Relaxed crystal structures

Nb6BiSb (Pm-3), relaxed in r2SCAN:
{"group": "Pm-3", "cell": {"a": 5.317}, "sites": [["Bi", "1a", 0, 0, 0], ["Sb", "1b", 0.5, 0.5, 0.5], ["Nb", "6f", 0.2529, 0, 0.5]]}

Hf2B2Bi (P-6m2), relaxed in r2SCAN:
{"group": "P-6m2", "cell": {"a": 3.294, "c": 8.078}, "sites": [["Hf", "2g", 0, 0, 0.2002], ["B", "1c", "1/3", "2/3", 0], ["B", "1e", "2/3", "1/3", 0], ["Bi", "1d", "1/3", "2/3", 0.5]]}

BiThPaO6 (Imm2), relaxed in r2SCAN:
{"group": "Imm2", "cell": {"a": 3.925, "b": 5.533, "c": 11.629}, "sites": [["Th", "2a", 0, 0, 0], ["Pa", "2a", 0, 0, 0.3316], ["Bi", "2a", 0, 0, 0.669], ["O", "4d", 0, 0.2366, 0.1739], ["O", "4d", 0, 0.2478, 0.4895], ["O", "4d", 0, 0.2662, 0.8349]]}

AcBiThO6 (Imm2), relaxed in r2SCAN:
{"group": "Imm2", "cell": {"a": 3.98, "b": 5.69, "c": 11.724}, "sites": [["Th", "2a", 0, 0, 0], ["Bi", "2a", 0, 0, 0.3333], ["Ac", "2a", 0, 0, 0.669], ["O", "4d", 0, 0.2244, 0.1766], ["O", "4d", 0, 0.2523, 0.4863], ["O", "4d", 0, 0.2771, 0.8429]]}

AcThPaO6 (Imm2), relaxed in r2SCAN:
{"group": "Imm2", "cell": {"a": 3.984, "b": 5.67, "c": 11.758}, "sites": [["Th", "2a", 0, 0, 0], ["Pa", "2a", 0, 0, 0.3342], ["Ac", "2a", 0, 0, 0.6693], ["O", "4d", 0, 0.2252, 0.1769], ["O", "4d", 0, 0.2526, 0.4884], ["O", "4d", 0, 0.2722, 0.8415]]}

Nb4Mo2AlBi (Pmmm), relaxed in r2SCAN:
{"group": "Pmmm", "cell": {"a": 5.217, "b": 5.197, "c": 5.192}, "sites": [["Bi", "1a", 0, 0, 0], ["Al", "1h", 0.5, 0.5, 0.5], ["Mo", "2j", 0.2639, 0, 0.5], ["Nb", "2o", 0.5, 0.2572, 0], ["Nb", "2r", 0, 0.5, 0.2572]]}

Bi3Th4PaO15 (R3m), relaxed in r2SCAN:
{"group": "R3m", "cell": {"a": 7.831, "c": 19.616}, "sites": [["Th", "3a", 0, 0, 0.129], ["Pa", "3a", 0, 0, 0.6187], ["Bi", "9b", 0.1758, 0.8242, 0.9562], ["Th", "9b", 0.5004, 0.4996, 0.1209], ["O", "3a", 0, 0, 0.2503], ["O", "3a", 0, 0, 0.4865], ["O", "3a", 0, 0, 0.7387], ["O", "9b", 0.155, 0.845, 0.0788], ["O", "9b", 0.814, 0.186, 0.9115], ["O", "9b", 0.8288, 0.1712, 0.6633], ["O", "9b", 0.4962, 0.5038, 0.4977]]}

Nb5MoBiSb (Pmm2), relaxed in r2SCAN:
{"group": "Pmm2", "cell": {"a": 5.281, "b": 5.285, "c": 5.275}, "sites": [["Bi", "1a", 0, 0, 0], ["Sb", "1d", 0.5, 0.5, 0.4993], ["Mo", "1b", 0, 0.5, 0.253], ["Nb", "1b", 0, 0.5, 0.7467], ["Nb", "2e", 0.2523, 0, 0.4992], ["Nb", "2h", 0.5, 0.2529, -0.0001]]}

Nb6BiSb (F4132), relaxed in r2SCAN:
{"group": "F4_132", "cell": {"a": 10.636}, "sites": [["Bi", "8a", 0, 0, 0], ["Sb", "8b", 0.5, 0.5, 0.5], ["Nb", "48g", 0.125, 0.9975, 0.2525]]}

Nb6BiSb (Fmmm), relaxed in r2SCAN:
{"group": "Fmmm", "cell": {"a": 15.332, "b": 15.249, "c": 5.351}, "sites": [["Bi", "8g", 0.1686, 0, 0], ["Sb", "8h", 0, 0.3341, 0], ["Nb", "8i", 0, 0, 0.2525], ["Nb", "8f", 0.25, 0.25, 0.25], ["Nb", "16o", 0.0984, 0.1772, 0], ["Nb", "16o", 0.3293, 0.1051, 0]]}
